Relaxed crystal structures

Bi2InTaO7 (Imma), relaxed in r2SCAN:
{"group": "Imma", "cell": {"a": 7.487, "b": 7.577, "c": 10.688}, "sites": [["Bi", "4a", 0, 0, 0], ["Bi", "4c", 0.25, 0.25, 0.25], ["In", "4d", 0.25, 0.25, 0.75], ["Ta", "4b", 0, 0, 0.5], ["O", "4e", 0, 0.25, 0.1296], ["O", "4e", 0, 0.25, 0.4536], ["O", "4e", 0, 0.25, 0.8493], ["O", "16j", 0.1947, 0.0258, 0.6258]]}

NaBi5Ta4O18 (Cm), relaxed in r2SCAN:
{"group": "Cm", "cell": {"a": 5.461, "b": 25.17, "c": 5.511, "beta": 90.11}, "sites": [["Na", "2a", -0.0071, 0, -0.0033], ["Bi", "2a", 0.4833, 0, 0.5235], ["Bi", "4b", 0.0378, 0.3012, 0.5479], ["Bi", "4b", 0.4828, 0.2999, 0.0456], ["Ta", "4b", 0.001, 0.4164, 0.9734], ["Ta", "4b", 0.499, 0.4172, 0.467], ["O", "2a", 0.0787, 0, 0.4396], ["O", "2a", 0.4344, 0, 0.9247], ["O", "4b", 0.0752, 0.344, 0.9467], ["O", "4b", 0.2139, 0.088, 0.1652], ["O", "4b", 0.2223, 0.4341, 0.2345], ["O", "4b", 0.2414, 0.2507, 0.2645], ["O", "4b", 0.2717, 0.2501, 0.7671], ["O", "4b", 0.285, 0.4356, 0.7316], ["O", "4b", 0.3046, 0.0845, 0.6557], ["O", "4b", 0.4345, 0.3439, 0.4617]]}
